Relaxed structures: Fd-3m LaRu2(110) on Pbam Bi2Al4O9(010)

1 cell of LaRu2(110) on 1 of Bi2Al4O9(010), with [1-10] along [001]; the film is strained by +4.8% and +0.5% in the plane and −3.7% along its normal. The learned potential PET-MAD placed the film on the substrate, for up to three pairs of terminations. DFT then relaxed up to 6 Å on each side of the interface, with the rest of the substrate held and the rest of the film rigid, and the same atoms of each slab alone.

The interface (20 Al, 10 Bi, 10 La, 45 O and 20 Ru atoms), relaxed in r2SCAN+rVV10:
105
Lattice="5.6766 0 0 0 7.6954 0 0 0 48" pbc="T T F"
Bi 5.572 1.95 6.86
O 1.671 2.85 7.106
O 4.438 3.17 8.034
Al 2.818 2.617 8.391
O 0.07 0.734 8.617
O 2.887 0.828 8.68
Al 1.49 7.62 9.545
Al 4.265 7.638 9.554
O 2.351 3.442 9.862
O 2.864 6.432 9.923
O 0.027 6.534 10.007
Bi 0.128 2.687 10.748
Al 2.767 4.877 10.763
O 1.446 0.922 11.1
O 4.269 0.934 11.091
O 4.231 4.781 11.79
O 1.386 4.856 11.881
Bi 5.615 6.415 12.148
Al 2.868 1.151 12.175
O 2.83 2.782 12.801
O 0 2.746 12.936
O 2.838 0 13.49
Al 1.477 3.848 13.49
Al 4.199 3.848 13.49
O 0 4.949 14.044
O 2.838 4.905 14.196
Bi 0 1.285 14.828
Al 2.838 6.551 14.803
O 1.421 2.874 15.16
O 4.256 2.874 15.16
O 1.421 6.722 15.871
O 4.256 6.722 15.871
Al 2.838 2.703 16.228
Bi 0 5.132 16.204
O 2.838 1.058 16.835
O 0 1.102 16.987
Al 1.477 0 17.541
Al 4.199 0 17.541
O 2.838 3.848 17.541
O 0 6.594 18.095
O 2.838 6.638 18.247
Bi 0 2.563 18.878
Al 2.838 4.992 18.854
O 1.421 0.974 19.211
O 4.256 0.974 19.211
O 1.421 4.821 19.922
O 4.256 4.821 19.922
Al 2.838 1.145 20.279
Bi 0 6.411 20.255
O 2.838 2.79 20.886
O 0 2.746 21.038
O 2.838 0 21.592
Al 1.477 3.848 21.592
Al 4.199 3.848 21.592
O 5.675 4.951 22.203
O 2.839 4.91 22.268
Bi 0.003 1.289 22.913
Al 2.837 6.532 22.899
O 1.425 2.848 23.232
O 4.254 2.843 23.227
O 1.442 6.741 24.003
O 4.232 6.745 24.002
Al 2.841 2.778 24.304
Bi 5.668 5.104 24.379
O 0 1.18 25.057
O 2.837 1.211 25.157
O 2.862 4.25 25.203
Al 1.413 0.054 25.552
Al 4.262 0.058 25.554
O 5.675 6.824 26.332
O 2.837 6.861 26.495
Al 2.84 5.046 26.724
O 1.493 4.628 27.751
O 4.178 4.636 27.766
Bi 5.656 2.235 28.038
Ru 2.842 7.567 28.638
La 0.002 6.112 28.726
La 2.83 3.791 29.546
Ru 1.384 1.21 30.056
Ru 4.29 1.21 30.085
Ru 2.845 6.637 30.847
Ru 5.673 3.074 31.168
Ru 4.285 4.995 32.133
Ru 1.385 4.997 32.151
La 5.674 7.602 32.344
La 2.832 1.925 32.55
Ru 5.672 2.916 33.625
Ru 2.832 6.508 33.669
Ru 1.42 0.924 34.965
Ru 4.263 0.944 34.991
La 2.836 3.841 35.018
La 5.667 5.724 35.022
Ru 2.858 6.728 36.134
Ru 0.004 2.8 36.202
La 2.859 1.884 37.512
La 0.033 7.656 37.5
Ru 4.279 4.85 37.743
Ru 1.444 4.857 37.743
Ru 0.032 3.007 38.714
Ru 2.872 6.614 38.843
Ru 1.254 1.117 40.093
Ru 4.485 1.116 40.08
La 2.874 3.586 40.356
La 0.034 6.03 40.436
Ru 2.876 7.321 41.117

The strained slab of Fd-3m LaRu2(110) alone (10 La and 20 Ru atoms), relaxed in r2SCAN+rVV10:
30
Lattice="5.6766 0 0 0 7.6954 0 0 0 25.6" pbc="T T F"
Ru 2.859 7.594 6.644
La 2.844 3.766 7.406
La 0.008 6.139 7.417
Ru 1.282 1.238 7.833
Ru 4.43 1.244 7.835
Ru 2.853 6.648 8.806
Ru 0.006 3.181 8.909
Ru 1.413 4.968 10.039
Ru 4.264 4.962 10.041
La 0 0.067 10.391
La 2.838 1.964 10.353
Ru 5.676 3.035 11.51
Ru 2.835 6.598 11.551
Ru 1.423 0.978 12.86
Ru 4.265 0.998 12.887
La 2.839 3.895 12.914
La 5.67 5.778 12.917
Ru 2.861 6.782 14.03
Ru 0.007 2.854 14.098
La 0.035 0.014 15.396
La 2.861 1.938 15.408
Ru 1.447 4.911 15.639
Ru 4.281 4.904 15.639
Ru 0.034 3.061 16.61
Ru 2.875 6.668 16.739
Ru 1.257 1.171 17.989
Ru 4.487 1.17 17.976
La 2.877 3.64 18.252
La 0.036 6.084 18.332
Ru 2.879 7.375 19.013

The interface (20 Al, 10 Bi, 10 La, 45 O and 20 Ru atoms), relaxed in r2SCAN+rVV10:
105
Lattice="5.6766 0 0 0 7.6954 0 0 0 48" pbc="T T F"
Bi 5.572 1.95 6.849
O 1.671 2.85 7.095
O 4.438 3.17 8.023
Al 2.818 2.617 8.38
O 0.07 0.734 8.606
O 2.887 0.828 8.669
Al 1.49 7.62 9.534
Al 4.265 7.638 9.543
O 2.351 3.442 9.851
O 2.864 6.432 9.912
O 0.027 6.534 9.995
Bi 0.128 2.687 10.737
Al 2.767 4.877 10.752
O 1.446 0.922 11.089
O 4.269 0.934 11.08
O 4.231 4.781 11.779
O 1.386 4.856 11.87
Bi 5.615 6.415 12.137
Al 2.868 1.151 12.164
O 2.83 2.782 12.79
O 0 2.746 12.925
O 2.838 0 13.479
Al 1.477 3.848 13.479
Al 4.199 3.848 13.479
O 0 4.949 14.034
O 2.838 4.905 14.185
Bi 0 1.285 14.816
Al 2.838 6.551 14.793
O 1.421 2.874 15.149
O 4.256 2.874 15.149
O 1.421 6.722 15.86
O 4.256 6.722 15.86
Al 2.838 2.703 16.217
Bi 0 5.132 16.193
O 2.838 1.058 16.824
O 0 1.102 16.976
Al 1.477 0 17.53
Al 4.199 0 17.53
O 2.838 3.848 17.53
O 0 6.594 18.084
O 2.838 6.638 18.236
Al 2.838 4.992 18.843
Bi 0 2.563 18.867
O 1.421 0.974 19.2
O 4.256 0.974 19.2
O 1.421 4.821 19.911
O 4.256 4.821 19.911
Bi 0 6.411 20.244
Al 2.838 1.145 20.268
O 2.838 2.79 20.875
O 0 2.746 21.027
O 2.838 0 21.581
Al 1.477 3.848 21.581
Al 4.199 3.848 21.581
O 5.662 4.945 22.174
O 2.839 4.902 22.265
Bi 0.02 1.309 22.931
Al 2.819 6.531 22.872
O 4.255 2.854 23.223
O 1.438 2.895 23.273
O 1.396 6.706 23.925
O 4.202 6.711 23.992
Al 2.872 2.769 24.336
Bi 5.6 5.071 24.348
O 2.799 1.147 25.063
O 5.65 1.15 25.072
O 3.127 4.122 25.41
Al 1.383 7.687 25.465
Al 4.214 0.005 25.567
O 5.665 6.735 26.261
O 2.711 6.792 26.425
Al 2.904 5.045 26.854
Bi 4.12 1.902 27.905
O 1.58 4.49 27.894
O 4.109 5.325 28.131
La 0.424 6.487 28.651
Ru 0.638 3.043 28.948
Ru 3.28 7.239 28.934
Ru 1.923 1.342 29.933
La 3.309 4.224 30.051
Ru 4.924 1.122 30.381
Ru 0.415 3.397 31.314
Ru 3.476 6.925 31.332
La 0.721 0.029 32.61
Ru 4.887 5.001 32.689
La 3.497 2.035 32.756
Ru 2.025 4.899 32.751
Ru 0.773 2.994 33.935
Ru 3.584 6.643 33.932
Ru 2.181 0.958 35.324
Ru 5.024 0.978 35.35
La 3.597 3.875 35.377
La 0.751 5.758 35.381
Ru 0.782 2.896 36.572
Ru 3.636 6.724 36.559
La 0.82 0.01 37.782
La 3.66 1.948 37.763
Ru 2.158 4.874 38.21
Ru 5.128 4.868 38.184
Ru 0.849 2.836 39.097
Ru 3.652 6.779 39.1
Ru 2.281 1.018 40.252
Ru 5.026 0.999 40.257
La 3.716 3.673 40.531
La 0.818 6.569 40.88

The strained slab of Fd-3m LaRu2(110) alone (10 La and 20 Ru atoms), relaxed in r2SCAN+rVV10:
30
Lattice="5.6766 0 0 0 7.6954 0 0 0 25.6" pbc="T T F"
Ru 0.823 2.159 6.848
Ru 3.676 6.176 6.927
La 3.675 3.864 7.295
La 0.835 5.952 7.567
Ru 2.457 0.891 7.979
Ru 4.872 0.889 7.983
Ru 0.824 3.163 8.99
Ru 3.663 6.582 9.421
Ru 5.116 4.749 10.332
Ru 2.236 4.752 10.348
La 0.832 0.141 10.591
La 3.679 2.099 10.561
Ru 0.867 3.207 11.794
Ru 3.678 6.857 11.791
Ru 2.275 1.171 13.183
Ru 5.118 1.192 13.209
La 3.691 4.089 13.237
La 0.845 5.971 13.24
Ru 0.876 3.109 14.431
Ru 3.73 6.938 14.419
La 0.914 0.224 15.641
La 3.754 2.161 15.622
Ru 5.222 5.081 16.043
Ru 2.252 5.088 16.07
Ru 0.944 3.049 16.957
Ru 3.746 6.992 16.959
Ru 2.376 1.232 18.111
Ru 5.12 1.212 18.116
La 3.811 3.886 18.39
La 0.912 6.783 18.739

The interface (20 Al, 10 Bi, 10 La, 45 O and 20 Ru atoms), relaxed in r2SCAN+rVV10:
105
Lattice="5.6766 0 0 0 7.6954 0 0 0 48" pbc="T T F"
Bi 5.572 1.95 6.659
O 1.671 2.85 6.905
O 4.438 3.17 7.832
Al 2.818 2.617 8.19
O 0.07 0.734 8.416
O 2.887 0.828 8.479
Al 1.49 7.62 9.344
Al 4.265 7.638 9.353
O 2.351 3.442 9.661
O 2.864 6.432 9.722
O 0.027 6.534 9.805
Bi 0.128 2.687 10.547
Al 2.767 4.877 10.562
O 1.446 0.922 10.899
O 4.269 0.934 10.89
O 4.231 4.781 11.588
O 1.386 4.856 11.68
Bi 5.615 6.415 11.947
Al 2.868 1.151 11.974
O 2.83 2.782 12.6
O 0 2.746 12.735
O 2.838 0 13.289
Al 1.477 3.848 13.289
Al 4.199 3.848 13.289
O 0 4.949 13.843
O 2.838 4.905 13.995
Bi 0 1.285 14.626
Al 2.838 6.551 14.602
O 1.421 2.874 14.959
O 4.256 2.874 14.959
O 1.421 6.722 15.67
O 4.256 6.722 15.67
Al 2.838 2.703 16.027
Bi 0 5.132 16.003
O 2.838 1.058 16.634
O 0 1.102 16.786
Al 1.477 0 17.34
Al 4.199 0 17.34
O 2.838 3.848 17.34
O 0 6.594 17.894
O 2.838 6.638 18.046
Bi 0 2.563 18.677
Al 2.838 4.992 18.653
O 1.421 0.974 19.01
O 4.256 0.974 19.01
O 1.421 4.821 19.721
O 4.256 4.821 19.721
Al 2.838 1.145 20.078
Bi 0 6.411 20.053
O 2.838 2.79 20.685
O 0 2.746 20.837
O 2.838 0 21.391
Al 1.477 3.848 21.391
Al 4.199 3.848 21.391
O 0 4.951 21.973
O 2.838 4.891 22.077
Al 2.84 6.523 22.659
Bi 5.675 1.327 22.772
O 1.439 2.868 23.068
O 4.238 2.87 23.071
O 1.457 6.709 23.755
O 4.224 6.708 23.755
Al 2.837 2.748 24.168
Bi 0.004 5.113 24.177
O 2.842 1.141 24.924
O 0.003 1.159 24.949
O 2.822 4.077 25.29
Al 1.425 7.665 25.323
Al 4.262 7.663 25.324
O 0.005 6.647 25.951
O 2.846 6.849 26.304
Al 2.834 5.079 26.666
O 4.108 5.035 27.912
O 1.584 5.055 27.935
Bi 0.179 0.73 28.34
La 0.007 4.199 29.158
La 2.886 6.556 29.196
Ru 4.15 1.494 30.245
Ru 1.753 1.765 30.32
Ru 5.573 7.463 31.071
Ru 2.689 3.721 31.448
Ru 1.155 5.444 32.203
Ru 4.347 5.406 32.203
La 5.565 2.549 32.636
La 2.702 0.421 32.683
Ru 2.752 3.528 33.826
Ru 5.568 7.209 33.805
Ru 1.335 1.541 35.202
Ru 4.169 1.52 35.176
La 5.586 4.438 35.23
La 2.74 6.321 35.233
Ru 2.734 3.358 36.392
Ru 5.6 7.404 36.395
La 2.761 0.571 37.885
La 5.59 2.497 37.883
Ru 1.342 5.374 37.894
Ru 4.182 5.385 37.898
Ru 2.768 3.693 39.048
Ru 5.602 7.072 39.044
Ru 1.349 1.541 40.443
Ru 4.185 1.528 40.446
La 5.607 4.228 40.825
La 2.763 6.536 40.825
Ru 2.773 3.29 41.388
Ru 5.617 7.468 41.381

The strained slab of Fd-3m LaRu2(110) alone (10 La and 20 Ru atoms), relaxed in r2SCAN+rVV10:
30
Lattice="5.6766 0 0 0 7.6954 0 0 0 25.6" pbc="T T F"
La 2.849 7.334 6.833
La 0.036 4.578 7.181
Ru 4.388 1.739 7.539
Ru 1.313 1.755 7.545
Ru 2.87 3.465 8.505
Ru 0.001 7.323 8.534
Ru 4.124 5.52 9.533
Ru 1.528 5.526 9.557
La 2.834 0.634 10.017
La 0.001 2.578 10.027
Ru 2.819 3.621 11.112
Ru 5.659 7.121 11.118
Ru 1.4 1.597 12.489
Ru 4.234 1.576 12.463
La 5.65 4.493 12.517
La 2.804 6.376 12.52
Ru 2.799 3.414 13.679
Ru 5.664 7.46 13.682
La 2.825 0.626 15.172
La 5.654 2.553 15.171
Ru 1.406 5.429 15.181
Ru 4.246 5.441 15.185
Ru 2.832 3.749 16.335
Ru 5.667 7.128 16.331
Ru 1.413 1.597 17.73
Ru 4.249 1.584 17.733
La 5.671 4.283 18.112
La 2.827 6.592 18.112
Ru 2.837 3.346 18.675
Ru 0.004 7.524 18.668
